Relaxed structures from a DFT study of these cases:
- an O vacancy with added N near the interface of amorphous HfO2 on amorphous InGaZn4O7
- an O vacancy near the interface of amorphous HfO2 on amorphous InGaZn4O7

They can include metastable forms and reference structures, such as a clean host or a free molecule. Learned potentials proposed many of the starting structures, and made any amorphous part.

A periodic cell (Ga11Hf40In11NO156Zn44, charge +4, net moment 1 μB), relaxed in r2SCAN:
263
Lattice="11 0 0 0 11 0 0 0 26.5684" pbc="T T T"
O 4.393 8.617 0.12
O 2.937 6.492 0.645
O 10.929 7.151 0.574
In 1.556 2.532 0.806
O 6.772 8.995 0.915
O 9.72 9.536 0.875
Zn 0.184 10.81 1.029
Zn 7.316 7.13 1.119
O 6.166 5.563 1.307
Zn 5.889 1.815 1.444
Zn 2.848 8.385 1.424
O 1.343 4.475 1.47
O 5.176 10.994 1.54
O 1.846 9.969 1.551
In 7.988 10.541 1.58
Zn 4.401 5.986 1.939
O 10.887 1.604 1.965
Zn 3.332 0.05 2.168
Zn 10.158 7.96 2.194
O 7.794 1.465 2.295
O 2.654 1.861 2.449
Zn 5.546 9.165 2.513
O 5.398 3.262 2.6
O 8.907 4.135 2.622
Ga 9.317 2.372 2.712
Zn 6.936 4.367 2.667
O 8.416 7.249 2.778
O 4.264 7.799 2.821
Zn 1.464 5.142 3.241
O 3.44 5.417 3.608
O 7.067 9.96 3.589
Zn 0.987 1.811 3.663
In 3.732 3.206 3.745
O 0.102 6.465 3.656
O 10.248 9.133 3.934
O 4.019 10.521 4.01
In 9.058 5.676 4.092
Zn 5.802 0.24 4.369
Zn 8.184 8.612 4.387
O 9.944 1.853 4.46
O 1.717 3.474 4.451
Ga 3.671 7.077 4.494
O 7.109 4.841 4.611
O 2.196 8.298 4.56
Zn 10.101 10.922 4.66
Ga 0.409 7.906 4.765
O 1.269 0.263 5.035
O 5.028 2.025 5.03
Ga 2.725 9.992 5.129
Zn 6.364 3.329 5.433
O 8.268 7.164 5.665
O 5.027 7.322 5.705
Zn 0.996 4.591 5.924
O 10.018 4.89 5.853
Zn 6.536 6.103 6.045
Zn 9.512 3.001 6.052
O 8.927 10.456 6.14
O 2.269 5.982 6.335
O 6.002 10.816 6.4
Ga 1.185 1.294 6.583
O 0.082 7.885 6.575
Zn 5.381 8.96 6.643
Zn 4.667 1.27 6.76
O 7.73 2.385 6.764
O 0.377 2.876 6.936
O 5.363 4.441 6.884
O 3.264 9.448 6.857
Ga 7.667 0.481 6.961
Zn 3.719 5.253 7.348
In 9.473 6.487 7.288
Zn 10.151 9.491 7.29
O 2.851 1.101 7.367
Zn 1.933 7.54 7.548
O 0.308 0.081 7.713
O 7.659 5.422 7.955
O 6.353 8.288 8.275
In 6.593 3.562 8.401
Ga 2.55 10.394 8.363
O 5.186 1.963 8.559
Zn 0.578 3.796 8.698
O 10.705 5.53 8.739
O 9.377 8.326 8.713
O 7.672 0.233 8.793
O 3.525 6.782 8.772
O 2.545 4.021 8.908
O 1.562 8.917 8.951
Zn 3.293 2.268 9.155
Zn 4.576 8.314 9.229
Ga 0.169 0.86 9.386
In 6.728 6.393 9.503
Zn 5.707 0.451 9.612
O 4.134 10.18 9.575
O 1.991 0.77 9.772
O 10.577 2.508 9.796
In 7.708 9.293 9.751
O 5.345 4.841 10.086
In 10.899 8.807 10.223
In 3.256 5.405 10.338
O 7.319 3.035 10.436
O 10.138 10.764 10.386
Zn 8.197 1.275 10.483
Ga 10.262 5.816 10.467
O 6.023 7.992 10.713
O 8.394 6.058 10.868
O 6.788 10.873 11.132
O 4.059 1.895 11.226
O 0.464 7.043 11.165
In 3.153 10.931 11.332
Zn 5.557 3.293 11.394
O 8.898 8.803 11.475
Zn 8.393 4.194 11.609
O 10.402 4.456 11.724
Zn 10.726 2.519 11.759
O 3.697 6.752 12.005
O 1.649 9.727 12.022
O 2.256 4.556 12.077
Zn 2.036 7.86 12.201
Zn 9.452 10.52 12.241
O 9.054 1.486 12.321
Zn 2.633 2.688 12.267
Ga 5.286 7.596 12.284
Zn 8.399 7.293 12.528
O 1.039 1.686 12.919
Zn 6.529 10.85 13.015
Zn 0.498 5.447 13.086
O 5.154 4.047 13.2
O 4.439 10.368 13.196
N 4.469 9.037 13.342
Zn 3.512 5.225 13.443
O 6.557 7.014 13.438
O 8.207 4.064 13.545
O 6.553 1.654 13.809
O 1.433 7.097 13.847
Zn 1.042 10.751 13.754
Ga 8.333 2.25 13.911
O 9.595 6.593 13.888
O 10.227 9.909 13.899
Zn 6.555 5.075 14.005
O 3.126 2.553 14.231
O 7.282 9.616 14.272
Zn 10.761 8.075 14.357
O 10.994 4.188 14.62
O 4.489 8.639 14.62
Hf 4.999 2.473 14.815
Hf 1.223 2.616 14.947
O 2.054 9.681 15.065
O 9.38 1.494 15.211
O 3.204 5.723 15.241
Hf 9.325 5.164 15.359
Hf 8.837 10.364 15.424
Hf 6.685 7.916 15.523
O 7.346 5.909 15.591
O 0.935 0.878 15.674
Hf 2.401 7.6 15.708
Zn 3.844 10.331 15.68
O 4.755 0.938 16.139
O 5.163 3.956 16.064
O 8.163 3.692 16.18
O 0.552 7.662 16.223
O 8.478 8.35 16.185
O 7.544 0.519 16.503
O 1.939 3.372 16.689
O 10.293 9.868 16.673
O 5.782 9.311 16.833
O 5.559 6.799 16.946
Hf 3.386 4.78 17.068
O 9.689 5.968 17.14
Hf 1.241 10.419 17.076
O 3.002 9.147 17.184
Hf 8.734 2.087 17.326
Hf 6.671 4.863 17.414
O 2.974 6.676 17.618
Hf 10.103 7.947 17.618
Hf 5.931 0.257 17.738
O 2.032 0.86 18.148
O 10.211 3.521 18.11
Hf 4.58 8.104 18.123
O 10.29 0.985 18.23
O 7.285 3.076 18.384
Hf 0.932 2.447 18.52
O 4.858 4.545 18.478
O 7.67 5.977 18.803
O 0.43 9.303 18.752
O 7.625 0.566 18.928
O 8.726 8.772 18.928
O 4.903 10.014 19.001
O 2.279 4.099 19.098
O 5.154 1.646 19.197
Hf 9.522 5.16 19.243
O 0.139 6.664 19.2
Hf 9.391 10.681 19.633
O 5.571 7.508 19.806
Hf 4.193 3.412 20.074
Hf 1.623 5.671 20.328
Hf 7.632 7.757 20.31
Hf 7.219 2.139 20.395
O 0.614 2.139 20.484
O 8.628 3.739 20.479
Hf 4.389 0.13 20.567
O 2.68 7.522 20.59
Hf 1.181 8.954 20.564
O 2.438 10.483 20.61
O 10.87 4.718 20.848
O 9.009 1.233 20.854
O 8.937 6.485 20.988
O 3.335 1.854 21.095
O 5.871 3.568 21.102
O 10.877 10.468 21.084
O 3.417 4.932 21.294
O 8.341 9.609 21.278
O 6.184 0.619 21.424
Hf 10.012 2.835 21.644
Hf 4.661 7.465 21.69
Hf 1.593 0.928 21.869
O 4.702 9.544 21.857
O 10.976 7.976 22.041
O 6.684 8.067 22.154
O 1.336 5.89 22.423
O 5.71 5.963 22.598
Hf 10.061 6.009 22.625
O 7.77 2.591 22.667
Hf 6.58 10.107 22.713
O 1.565 3.1 22.858
O 1.572 9.685 22.943
Hf 9.899 9.909 22.879
O 10.823 1.18 22.997
Hf 6.484 4.151 23.018
Hf 2.803 4.527 23.233
O 10.211 4.016 23.3
O 3.549 7.401 23.371
O 8.185 5.525 23.486
Hf 1.512 7.688 23.52
O 4.572 3.506 23.63
O 8.282 10.911 23.579
O 2.556 0.911 23.685
O 8.883 8.228 23.73
Hf 7.067 7.155 24.112
O 5.712 0.641 24.216
O 10.913 6.746 24.533
O 6.068 8.963 24.495
Hf 0.404 2.511 24.563
Hf 7.706 1.53 24.669
O 2.393 5.735 24.84
O 10.772 9.713 24.752
Hf 4.088 1.871 24.857
Hf 1.861 10.455 24.937
O 7.142 3.599 25.001
Zn 9.062 4.181 25.017
O 9.483 2.113 25.184
O 5.578 6.124 25.22
O 2.126 8.46 25.305
O 2.351 2.995 25.427
Hf 3.891 7.171 25.467
Hf 9.828 8.152 25.686
O 3.642 0.055 25.813
O 10.919 4.148 25.802
O 8.152 7.077 25.908
O 0.857 0.921 26.001
Hf 5.542 10.197 26.099
O 7.255 0.414 26.314
Zn 5.874 4.418 26.292
O 5.055 2.632 26.41
Hf 1.066 5.675 26.445

A periodic cell (Ga11Hf40In11NO156Zn44, charge +3), relaxed in r2SCAN:
263
Lattice="11 0 0 0 11 0 0 0 26.5684" pbc="T T T"
O 4.384 8.617 0.124
O 2.935 6.489 0.647
O 10.925 7.145 0.568
In 1.546 2.521 0.818
O 6.761 8.987 0.923
O 9.714 9.527 0.878
Zn 0.178 10.802 1.038
Zn 7.319 7.124 1.124
O 6.167 5.555 1.312
Zn 5.889 1.809 1.447
Zn 2.85 8.376 1.445
O 1.329 4.469 1.466
O 1.846 9.963 1.546
O 5.175 10.989 1.54
In 7.982 10.528 1.588
Zn 4.405 5.99 1.949
O 10.886 1.593 1.981
Zn 3.331 0.043 2.17
Zn 10.157 7.949 2.196
O 7.796 1.454 2.301
O 2.654 1.853 2.457
Zn 5.539 9.151 2.529
O 5.404 3.25 2.608
O 8.91 4.122 2.639
Ga 9.316 2.358 2.735
Zn 6.938 4.362 2.679
O 8.416 7.243 2.783
O 4.252 7.787 2.844
Zn 1.463 5.136 3.236
O 3.442 5.402 3.602
O 0.106 6.467 3.65
O 7.066 9.949 3.594
Zn 0.989 1.802 3.68
In 3.737 3.198 3.752
O 10.254 9.134 3.93
O 4.021 10.516 4.008
In 9.058 5.675 4.103
Zn 5.805 0.232 4.378
O 1.718 3.475 4.444
Zn 8.197 8.623 4.417
O 9.947 1.838 4.48
Ga 3.651 7.043 4.536
O 7.112 4.831 4.622
O 2.197 8.299 4.569
Zn 10.116 10.908 4.704
Ga 0.409 7.907 4.765
O 5.028 2.014 5.038
O 1.281 0.26 5.051
Ga 2.739 9.988 5.142
Zn 6.373 3.313 5.445
O 8.278 7.156 5.668
O 5.045 7.312 5.703
Zn 1.014 4.606 5.922
O 10.032 4.892 5.853
Zn 9.529 3.005 6.071
Zn 6.543 6.088 6.068
O 8.929 10.393 6.156
O 2.32 5.997 6.295
O 6.014 10.806 6.397
Ga 1.193 1.293 6.604
O 0.094 7.873 6.573
Zn 5.399 8.945 6.654
Zn 4.679 1.26 6.774
O 7.746 2.365 6.765
O 0.411 2.895 6.927
O 5.353 4.413 6.881
O 3.293 9.445 6.865
Ga 7.686 0.456 6.964
In 9.478 6.494 7.303
O 2.859 1.085 7.384
Zn 3.718 5.235 7.385
Zn 10.19 9.477 7.359
Zn 1.952 7.554 7.538
O 0.248 0.129 7.706
O 7.646 5.422 7.941
O 6.373 8.28 8.277
In 6.581 3.555 8.41
Ga 2.595 10.387 8.392
O 5.196 1.934 8.571
Zn 0.593 3.784 8.707
O 10.704 5.505 8.725
O 7.677 0.211 8.793
O 3.519 6.798 8.769
O 9.432 8.293 8.761
O 2.564 4.029 8.904
O 1.529 8.947 8.906
Zn 3.308 2.269 9.186
Zn 4.612 8.303 9.254
Ga 0.172 0.838 9.407
In 6.73 6.38 9.517
Zn 5.724 0.418 9.627
O 4.137 10.163 9.614
O 2 0.756 9.785
O 10.604 2.498 9.8
In 7.768 9.271 9.765
O 5.336 4.822 10.043
O 7.322 3.03 10.434
In 3.234 5.435 10.352
In 0.003 8.808 10.355
O 10.115 10.745 10.379
Zn 8.197 1.266 10.479
Ga 10.27 5.831 10.45
O 6.063 7.991 10.721
O 8.396 6.052 10.86
O 6.817 10.855 11.144
O 4.054 1.918 11.213
O 0.507 6.976 11.196
Zn 5.555 3.305 11.386
In 3.15 10.937 11.383
O 8.936 8.784 11.503
Zn 8.405 4.19 11.599
O 10.395 4.456 11.708
Zn 10.735 2.536 11.762
O 1.537 9.738 11.936
O 3.785 6.695 11.995
O 2.254 4.558 12.085
Zn 9.403 10.525 12.243
O 9.065 1.497 12.304
Zn 2.639 2.699 12.272
Ga 5.316 7.687 12.321
Zn 2.314 8.042 12.424
Zn 8.407 7.277 12.53
O 1.042 1.694 12.924
Zn 0.535 5.524 13.004
Zn 6.392 10.802 13.016
O 5.168 4.042 13.2
O 4.382 10.359 13.155
N 4.182 8.924 13.261
Zn 3.543 5.24 13.43
O 6.591 7.021 13.435
O 8.207 4.064 13.541
Zn 0.994 10.801 13.722
O 6.532 1.64 13.781
Ga 8.305 2.24 13.871
O 9.626 6.615 13.886
O 1.457 7.135 13.862
O 10.201 9.937 13.91
Zn 6.563 5.089 13.991
O 3.133 2.551 14.228
Zn 10.783 8.108 14.349
O 7.24 9.617 14.271
O 0.018 4.22 14.595
O 4.413 8.535 14.641
Hf 5.004 2.473 14.807
Hf 1.236 2.655 14.951
O 2.03 9.768 15.023
O 9.325 1.507 15.199
O 3.197 5.71 15.237
Hf 9.347 5.178 15.33
Hf 8.793 10.372 15.417
Hf 6.654 7.919 15.497
Zn 3.872 10.327 15.532
O 7.353 5.923 15.583
O 0.87 0.951 15.713
Hf 2.466 7.624 15.682
O 4.748 0.925 16.113
O 5.167 3.955 16.064
O 8.174 3.733 16.195
O 0.598 7.825 16.227
O 8.466 8.364 16.168
O 7.519 0.537 16.513
O 1.956 3.383 16.702
O 10.236 9.945 16.709
O 5.799 9.308 16.846
O 5.545 6.788 16.939
Hf 1.238 10.402 17.009
Hf 3.396 4.794 17.065
O 9.747 6.003 17.095
O 3.031 9.165 17.131
Hf 8.723 2.102 17.294
Hf 6.675 4.869 17.392
O 2.971 6.689 17.61
Hf 10.098 7.978 17.579
Hf 5.902 0.252 17.726
O 1.997 0.829 18.139
O 10.228 3.551 18.079
Hf 4.577 8.118 18.107
O 10.239 1.04 18.273
O 7.262 3.047 18.363
Hf 0.923 2.43 18.504
O 4.86 4.545 18.481
O 0.44 9.311 18.723
O 7.697 5.974 18.768
O 8.741 8.764 18.938
O 7.58 0.521 18.951
O 4.877 10.013 19.005
O 2.275 4.093 19.112
O 5.128 1.645 19.196
Hf 9.544 5.167 19.215
O 0.148 6.675 19.205
Hf 9.371 10.688 19.616
O 5.575 7.507 19.799
Hf 4.186 3.412 20.065
Hf 1.621 5.673 20.321
Hf 7.632 7.757 20.305
Hf 7.208 2.13 20.374
O 8.63 3.726 20.438
O 0.607 2.142 20.485
Hf 1.162 8.951 20.53
Hf 4.377 0.128 20.569
O 2.674 7.529 20.59
O 2.427 10.477 20.618
O 10.864 4.723 20.844
O 8.986 1.22 20.864
O 8.924 6.474 20.987
O 3.324 1.853 21.098
O 5.867 3.559 21.1
O 10.863 10.461 21.073
O 3.432 4.954 21.287
O 8.326 9.603 21.283
O 6.167 0.623 21.433
Hf 9.992 2.83 21.63
Hf 4.657 7.457 21.679
Hf 1.583 0.927 21.863
O 4.697 9.535 21.856
O 10.967 7.978 22.031
O 6.676 8.058 22.154
O 1.335 5.894 22.416
O 5.707 5.957 22.605
Hf 10.063 6.004 22.61
O 7.782 2.6 22.664
Hf 6.577 10.102 22.706
O 1.585 3.116 22.872
Hf 9.893 9.905 22.87
O 10.819 1.187 22.99
Hf 6.481 4.143 23.013
O 1.552 9.695 22.953
Hf 2.817 4.546 23.221
O 10.213 4.012 23.286
O 3.545 7.392 23.366
O 8.186 5.52 23.488
Hf 1.509 7.696 23.505
O 4.571 3.503 23.633
O 8.276 10.91 23.576
O 2.536 0.917 23.693
O 8.875 8.227 23.729
Hf 7.061 7.15 24.109
O 5.707 0.642 24.224
O 10.915 6.75 24.523
O 6.063 8.96 24.496
Hf 0.409 2.513 24.557
Hf 7.704 1.524 24.671
O 2.397 5.727 24.842
O 10.757 9.717 24.754
Hf 4.079 1.871 24.862
Hf 1.847 10.455 24.942
O 7.134 3.594 24.999
Zn 9.058 4.179 24.997
O 9.482 2.115 25.176
O 5.572 6.126 25.227
O 2.12 8.457 25.297
O 2.346 2.982 25.454
Hf 3.883 7.173 25.468
Hf 9.825 8.148 25.679
O 3.637 0.051 25.811
O 10.913 4.152 25.789
O 8.147 7.076 25.908
O 0.842 0.917 26.008
Hf 5.536 10.194 26.101
O 7.257 0.406 26.317
Zn 5.871 4.416 26.293
O 5.052 2.628 26.414
Hf 1.064 5.669 26.44

A periodic cell (Ga11Hf40In11NO156Zn44, charge +4, net moment 1 μB), relaxed in r2SCAN:
263
Lattice="11 0 0 0 11 0 0 0 26.5684" pbc="T T T"
O 4.394 8.623 0.111
O 10.928 7.139 0.548
O 2.94 6.505 0.646
In 1.55 2.515 0.841
O 6.779 9.001 0.909
O 9.736 9.524 0.873
Zn 0.203 10.795 1.044
Zn 7.314 7.131 1.098
O 6.171 5.554 1.303
Zn 2.853 8.395 1.393
O 5.17 0.004 1.524
Zn 5.888 1.825 1.452
O 1.337 4.473 1.484
In 8.004 10.55 1.546
O 1.851 9.962 1.622
Zn 4.404 5.99 1.921
O 10.907 1.587 2.001
Zn 3.343 0.056 2.197
Zn 10.17 7.954 2.171
O 7.81 1.468 2.27
O 2.658 1.861 2.495
Zn 5.559 9.21 2.494
O 8.94 4.131 2.608
Ga 9.33 2.365 2.709
O 5.435 3.248 2.662
Zn 6.965 4.376 2.657
O 8.433 7.23 2.766
O 4.306 7.815 2.816
Zn 1.474 5.143 3.256
O 3.452 5.437 3.61
O 0.127 6.504 3.642
O 7.089 9.973 3.597
Zn 0.992 1.81 3.719
In 3.746 3.206 3.776
O 10.232 9.163 3.956
O 4.053 10.518 4.032
In 9.116 5.663 4.077
Zn 8.189 8.584 4.332
Zn 5.833 0.223 4.436
Ga 3.685 7.12 4.446
O 9.93 1.854 4.473
O 1.731 3.494 4.481
O 7.176 4.831 4.609
O 2.214 8.329 4.603
Zn 10.041 10.933 4.709
Ga 0.416 7.944 4.758
O 1.286 0.276 5.102
O 5.039 2.015 5.08
Ga 2.753 10.028 5.165
Zn 6.385 3.325 5.407
O 8.306 7.18 5.662
O 4.962 7.233 5.808
O 10.06 4.895 5.861
Zn 1.056 4.569 6.005
Zn 6.648 6.105 6.046
Zn 9.518 3.007 6.056
O 8.945 10.518 6.269
O 2.275 6.013 6.374
O 6.033 10.814 6.463
O 0.079 7.902 6.57
Ga 1.192 1.264 6.674
Zn 5.338 8.953 6.748
Zn 4.688 1.268 6.817
O 7.747 2.403 6.825
O 5.42 4.474 6.83
O 3.335 9.499 6.881
O 0.36 2.85 6.962
Ga 7.655 0.516 7.07
Zn 4.023 5.719 7.077
In 9.507 6.485 7.293
Zn 10.191 9.495 7.326
O 2.868 1.107 7.452
Zn 1.943 7.571 7.51
O 0.304 0.076 7.804
O 7.678 5.482 7.988
O 6.364 8.319 8.309
In 6.562 3.608 8.397
Ga 2.671 10.415 8.464
O 5.245 1.938 8.6
Zn 0.44 3.707 8.745
O 10.763 5.527 8.722
O 3.636 6.867 8.768
O 9.497 8.324 8.806
O 1.664 8.905 8.899
O 7.657 0.277 8.96
O 2.319 3.866 9.114
Zn 3.327 2.265 9.202
Ga 0.212 0.792 9.498
Zn 4.646 8.375 9.496
In 6.769 6.397 9.598
In 7.773 9.26 9.647
O 4.134 10.234 9.705
Zn 5.726 0.492 9.8
O 10.355 2.37 9.817
O 1.999 0.74 9.884
O 5.355 4.837 9.989
In 3.281 5.362 10.128
In 0.133 8.89 10.24
Zn 8.493 1.53 10.285
O 7.347 3.106 10.423
Ga 10.374 5.851 10.446
O 10.105 10.669 10.446
O 6.043 7.897 10.797
O 8.522 6.049 10.853
O 4.044 2.135 11.147
O 0.38 7.153 11.276
Zn 5.578 3.395 11.396
O 6.4 10.572 11.397
In 3.235 0.099 11.563
Zn 8.493 4.192 11.583
O 10.564 4.458 11.672
O 8.433 8.869 11.657
Zn 10.731 2.512 11.817
O 1.623 9.777 11.938
O 2.485 4.923 12.005
Zn 2.639 2.971 12.213
Zn 9.265 10.56 12.247
O 9.01 1.535 12.306
Zn 1.984 7.973 12.384
Ga 6.558 8.774 12.371
Zn 8.689 7.129 12.522
O 3.903 7.355 12.592
O 1.144 1.766 12.836
Zn 0.501 5.468 13.149
Zn 6.129 0.244 13.191
O 5.222 4.168 13.178
N 4.571 8.358 13.161
O 4.181 0.412 13.43
O 6.889 7.18 13.44
O 8.317 4.162 13.499
Zn 3.665 5.363 13.509
Zn 1.015 10.743 13.697
Zn 6.65 5.23 13.827
O 10.184 9.892 13.819
O 6.611 1.93 13.914
O 9.766 6.558 13.95
O 1.427 7.036 13.913
Ga 8.395 2.363 13.973
O 7.113 9.734 14.078
O 3.016 3.013 14.188
Zn 10.813 8.123 14.451
O 4.532 8.278 14.534
O 10.955 4.143 14.605
Hf 4.859 2.464 14.75
Hf 1.206 2.619 14.934
O 2.101 9.535 14.895
Zn 3.833 10.405 15.107
O 9.462 1.488 15.192
O 3.166 5.672 15.305
Hf 8.8 10.365 15.348
Hf 9.329 5.151 15.393
O 1.116 0.764 15.49
Hf 6.635 7.851 15.489
O 7.338 5.871 15.576
Hf 2.481 7.564 15.714
O 8.474 8.392 16.042
O 4.686 0.922 16.091
O 8.165 3.647 16.122
O 5.082 3.876 16.093
O 0.616 7.787 16.282
O 7.513 0.523 16.412
O 10.282 9.949 16.588
O 1.859 3.311 16.714
O 5.81 9.293 16.791
O 5.552 6.772 16.923
Hf 1.307 10.344 16.965
Hf 3.338 4.725 17.095
O 9.708 6.023 17.132
O 3.025 9.122 17.117
Hf 8.69 2.057 17.31
Hf 6.615 4.824 17.373
Hf 5.866 0.234 17.631
Hf 10.082 8.002 17.572
O 2.986 6.643 17.664
O 1.936 0.819 18.083
O 10.185 3.546 18.076
Hf 4.58 8.117 18.078
O 10.222 1.028 18.244
O 7.253 3.072 18.348
Hf 0.874 2.419 18.517
O 4.835 4.538 18.49
O 0.372 9.352 18.694
O 7.593 0.573 18.85
O 7.646 5.946 18.756
O 8.678 8.78 18.871
O 4.883 10.013 18.956
O 2.252 4.077 19.098
O 5.116 1.642 19.166
Hf 9.499 5.171 19.22
O 0.136 6.723 19.209
Hf 9.351 10.683 19.601
O 5.556 7.511 19.783
Hf 4.169 3.399 20.063
Hf 7.184 2.13 20.34
Hf 1.609 5.686 20.295
Hf 7.606 7.76 20.277
O 8.602 3.729 20.438
Hf 4.365 0.118 20.522
O 0.587 2.134 20.497
Hf 1.131 8.943 20.49
O 2.65 7.541 20.592
O 2.406 10.468 20.564
O 8.96 1.218 20.833
O 10.848 4.728 20.826
O 8.912 6.488 20.959
O 3.309 1.833 21.085
O 5.849 3.543 21.096
O 10.849 10.463 21.056
O 8.314 9.598 21.239
O 3.425 4.974 21.255
O 6.159 0.611 21.388
Hf 9.964 2.824 21.631
Hf 4.639 7.454 21.656
O 4.676 9.536 21.827
Hf 1.575 0.902 21.85
O 10.95 8 22.021
O 6.661 8.063 22.131
O 1.322 5.914 22.393
O 5.695 5.957 22.59
Hf 10.059 6.006 22.588
O 7.782 2.594 22.654
Hf 6.549 10.107 22.685
Hf 9.877 9.902 22.849
O 1.603 3.154 22.892
O 1.566 9.719 22.927
O 10.815 1.196 22.977
Hf 6.479 4.144 22.997
Hf 2.829 4.588 23.196
O 10.211 4.016 23.275
O 3.529 7.375 23.348
O 8.178 5.522 23.461
Hf 1.497 7.718 23.483
O 8.258 10.906 23.544
O 4.566 3.516 23.634
O 2.507 0.951 23.697
O 8.861 8.229 23.71
Hf 7.053 7.152 24.083
O 5.696 0.647 24.209
O 10.911 6.754 24.498
O 6.039 8.958 24.475
Hf 7.71 1.528 24.643
Hf 0.426 2.516 24.551
O 10.757 9.705 24.722
O 2.398 5.726 24.847
Hf 4.067 1.892 24.863
Hf 1.842 10.469 24.922
O 7.135 3.595 24.982
Zn 9.062 4.174 24.982
O 9.486 2.112 25.156
O 5.568 6.132 25.216
O 2.125 8.471 25.279
Hf 3.881 7.181 25.446
O 2.344 2.972 25.497
Hf 9.825 8.138 25.654
O 3.631 0.055 25.795
O 10.914 4.149 25.786
O 8.143 7.077 25.888
O 0.837 0.903 26.016
Hf 5.534 10.207 26.072
O 7.258 0.405 26.289
Zn 5.874 4.423 26.268
O 5.051 2.639 26.422
Hf 1.069 5.655 26.441
